Relaxed structures: In0.4375Ga0.5625As/Al0.5Ga0.5As0.75Sb0.25 on Al0.5Ga0.5As0.75Sb0.25(001)

Each layer is strained to the substrate's lattice, and an alloy is one quasirandom cell.

Bulk In0.4375Ga0.5625As, strained in its (001) plane (16 As, 9 Ga and 7 In atoms), relaxed in r2SCAN+rVV10:
32
Lattice="8.1713 0 0 0 8.1713 0 0 0 11.8054" pbc="T T T"
Ga 4.123 4.118 0.802
In 8.133 4.125 0.785
Ga 4.125 8.132 0.81
In 8.137 8.131 0.785
As 2.143 4.19 2.214
As 2.133 8.064 2.239
As 6.025 4.085 2.329
As 6.043 0 2.352
In 2.09 2.056 3.714
Ga 6.074 2.058 3.73
Ga 2.096 6.111 3.705
Ga 6.082 6.113 3.718
As 0.003 6.045 5.03
As 8.065 2.136 5.139
As 4.088 6.128 5.162
As 4.187 2.039 5.272
Ga 4.114 4.119 6.589
Ga 8.13 4.127 6.57
Ga 4.123 8.134 6.596
In 8.135 8.14 6.59
As 2.045 4.088 7.909
As 2.151 0.004 8.002
As 6.11 4.191 8.027
As 6.019 8.07 8.119
In 2.112 2.069 9.566
In 6.069 2.066 9.571
In 2.102 6.106 9.561
Ga 6.07 6.109 9.564
As 8.067 6.127 10.942
As 0.007 2.043 11.062
As 4.192 6.113 11.157
As 4.091 2.05 11.278

Bulk Al0.5Ga0.5As0.75Sb0.25, strained in its (001) plane (8 Al, 12 As, 8 Ga and 4 Sb atoms), relaxed in r2SCAN+rVV10:
32
Lattice="8.1713 0 0 0 8.1713 0 0 0 11.557" pbc="T T T"
Al 0.124 0.102 0.749
Al 3.969 8.17 0.669
Al 0.012 3.996 0.835
Ga 4.06 4.084 0.756
As 2.069 0.016 2.207
Sb 6.114 0.009 2.189
As 2.056 4.072 2.196
As 6.108 4.066 2.201
Al 2.059 2.052 3.593
Ga 2.046 6.118 3.575
Ga 6.109 2.122 3.705
Ga 6.128 6.04 3.685
As 0.044 2.062 5.026
As 4.039 2.058 5.027
As 0.048 6.109 5.028
As 4.042 6.112 5.03
Al 0.104 0 6.411
Ga 4.005 0.015 6.405
Ga 0.103 4.087 6.443
Ga 3.986 4.07 6.419
As 2.06 0.019 7.912
Sb 6.119 0.019 7.921
As 2.061 4.067 7.91
Sb 6.113 4.065 7.92
Al 2.131 6.112 9.266
Al 2.055 2.062 9.356
Ga 6.019 6.128 9.47
Al 6.126 2.042 9.574
As 0.064 2.071 10.858
As 4.03 2.06 10.865
Sb 0.039 6.113 10.851
As 4.014 6.109 10.86

A superlattice of the two layers (12 Al, 43 As, 26 Ga, 10 In and 5 Sb atoms), relaxed in r2SCAN:
96
Lattice="8.1713 0 0 0 8.1713 0 0 0 35.0413" pbc="T T T"
Ga 4.084 4.111 0.735
In 8.167 4.099 0.744
Ga 4.107 8.144 0.742
In 8.14 8.155 0.7
As 6.018 4.088 2.242
As 2.147 4.169 2.202
As 2.122 8.081 2.186
As 6.04 0.001 2.271
Ga 6.081 6.114 3.649
In 2.087 2.043 3.7
Ga 6.068 2.062 3.664
Ga 2.092 6.12 3.654
As 8.168 6.05 4.985
As 8.05 2.134 5.102
As 4.091 6.132 5.112
As 4.196 2.036 5.235
Ga 8.127 4.129 6.531
Ga 4.114 4.121 6.55
Ga 4.127 8.132 6.564
In 8.132 8.14 6.564
As 2.045 4.089 7.88
As 2.154 0.004 7.979
As 6.108 4.191 7.999
As 6.017 8.069 8.098
In 2.106 6.104 9.547
Ga 6.07 6.107 9.543
In 2.118 2.073 9.551
In 6.07 2.067 9.553
As 8.065 6.129 10.927
As 0.008 2.038 11.05
As 4.199 6.107 11.15
As 4.098 2.055 11.277
Ga 4.14 4.12 12.626
In 8.121 4.125 12.575
Ga 4.129 8.129 12.611
In 8.137 8.127 12.589
As 2.128 4.203 14.002
As 2.138 8.052 14.043
As 6.048 4.088 14.174
As 6.041 8.168 14.166
In 2.075 2.067 15.483
Ga 2.082 6.098 15.525
Ga 6.086 2.042 15.569
Ga 6.098 6.128 15.568
As 0.019 6.111 16.914
As 8.098 2.064 16.99
As 4.074 6.11 16.991
As 4.149 2.062 17.067
Al 0.078 8.156 18.302
Al 8.154 4.108 18.389
Al 4.007 8.154 18.365
Ga 4.106 4.107 18.45
As 2.025 0 19.792
As 2.027 4.09 19.785
As 6.148 4.108 19.869
Sb 6.146 8.143 19.864
Al 2.027 2.053 21.183
Ga 2.039 6.119 21.205
Ga 6.142 2.125 21.33
Ga 6.136 6.039 21.385
As 4.031 2.059 22.621
As 0.056 2.063 22.678
As 0.064 6.11 22.698
As 4.028 6.112 22.684
Ga 4 0.029 24.045
Al 0.112 0.004 24.068
Ga 0.111 4.084 24.103
Ga 3.982 4.057 24.059
As 2.062 0.023 25.568
Sb 6.119 0.025 25.573
As 2.066 4.061 25.568
Sb 6.113 4.06 25.575
Al 2.126 6.112 26.922
Al 2.051 2.061 27.015
Ga 6.021 6.128 27.129
Al 6.134 2.041 27.241
As 0.073 2.07 28.539
As 4.024 2.059 28.511
Sb 0.044 6.113 28.534
As 4.006 6.108 28.51
Al 3.957 0.002 29.87
Al 0.141 0.107 30.002
Ga 4.048 4.078 29.961
Al 0.026 3.991 30.086
Sb 6.089 0.023 31.385
As 6.081 4.05 31.401
As 2.099 0.023 31.465
As 2.084 4.062 31.461
Ga 6.088 6.04 32.846
Ga 2.086 6.122 32.843
Al 2.103 2.047 32.89
Ga 6.052 2.118 32.929
As 8.163 6.104 34.143
As 0.004 2.063 34.175
As 4.1 6.116 34.323
As 4.069 2.052 34.404
